Relaxed structures from a DFT study of rutile TiO2 with 1 Ge for Ti in 8 formula units; (101) film clamped to the lattice of MoO2

They can include metastable forms, forms that only their symmetry keeps from distorting, and reference structures, such as a clean host or a free molecule. Many lattices were held, and may come from another functional. Learned potentials proposed many of the starting structures, and made any amorphous part.

A crystal, started in the rutile structure (1 Ge, 16 O and 7 Ti atoms), relaxed in PBEsol while clamped as a (101) film:
24
Lattice="4.6529 4.8608 0.1202 4.629 -4.8303 0.1242 -4.2295 -0.0195 -5.9171" pbc="T T T"
Ti -4.097 0.052 -5.871
Ti 0.288 -0.219 -5.77
O -2.803 1.438 -5.843
O -0.955 3.22 -5.766
O -0.587 0.811 -4.368
Ti 2.842 -2.475 -4.251
O 1.235 -0.986 -4.258
O 1.264 3.86 -4.261
O 4.073 0.834 -4.23
Ti 2.44 2.341 -4.239
Ti 0.214 -0.264 -2.862
O 1.614 -3.401 -2.778
O 1.627 1.459 -2.837
O 3.472 3.254 -2.763
O 3.431 -1.656 -2.698
Ti 4.909 0.148 -2.714
O 1.044 -0.963 -1.354
Ti 2.37 2.472 -1.357
O 3.822 -4.004 -1.316
Ge 2.518 -2.59 -1.34
O 3.855 0.829 -1.325
O 5.694 -0.982 -1.243
O 3.271 -1.601 0.084
O 6.115 1.505 0.131

A crystal, started in the rutile structure (1 Ge, 16 O and 7 Ti atoms), relaxed in r2SCAN+rVV10 while clamped as a (101) film:
24
Lattice="4.6366 4.8597 0.1203 4.6211 -4.8364 0.1235 -4.1887 -0.0177 -5.9302" pbc="T T T"
Ti -4.065 0.046 -5.885
Ti 0.322 -0.211 -5.784
O -0.921 3.22 -5.772
O 1.847 -3.396 -5.735
O -0.57 0.806 -4.38
Ti 2.847 -2.475 -4.256
O 1.261 -0.989 -4.266
Ti 2.464 2.335 -4.255
O 1.286 3.864 -4.269
O 4.077 0.829 -4.239
Ti 0.237 -0.255 -2.867
O 1.63 1.459 -2.851
O 1.623 -3.399 -2.779
O 3.48 3.251 -2.766
O 3.445 -1.661 -2.7
Ti 4.908 0.132 -2.721
O 1.059 -0.966 -1.358
Ti 2.375 2.467 -1.361
O 3.814 -4.008 -1.319
Ge 2.517 -2.589 -1.343
O 3.844 0.823 -1.333
O 5.693 -0.984 -1.244
O 3.267 -1.608 0.078
O 6.091 1.501 0.125

A crystal, started in the rutile structure (1 Ge, 16 O and 7 Ti atoms), relaxed in LDA while clamped as a (101) film:
24
Lattice="4.5906 4.8244 0.1153 4.5814 -4.8039 0.1175 -4.1284 -0.0203 -5.8671" pbc="T T T"
O -0.888 -1.617 -5.777
Ti -4.025 0.032 -5.819
O -2.726 1.427 -5.799
Ti 0.367 -0.208 -5.722
O -0.884 3.202 -5.716
O -0.546 0.803 -4.335
Ti 2.831 -2.458 -4.219
O 1.275 -0.984 -4.218
O 4.049 0.816 -4.214
Ti 2.466 2.316 -4.21
O 1.287 3.829 -4.221
O 1.619 -3.376 -2.768
Ti 0.23 -0.236 -2.838
O 1.623 1.437 -2.822
O 3.433 -1.635 -2.678
Ti 4.87 0.109 -2.696
O 3.46 3.222 -2.743
O 3.788 -3.984 -1.322
Ge 2.472 -2.537 -1.334
O 1.065 -0.975 -1.343
O 3.809 0.824 -1.326
Ti 2.367 2.421 -1.346
O 5.647 -0.981 -1.237
O 6.023 1.477 0.12
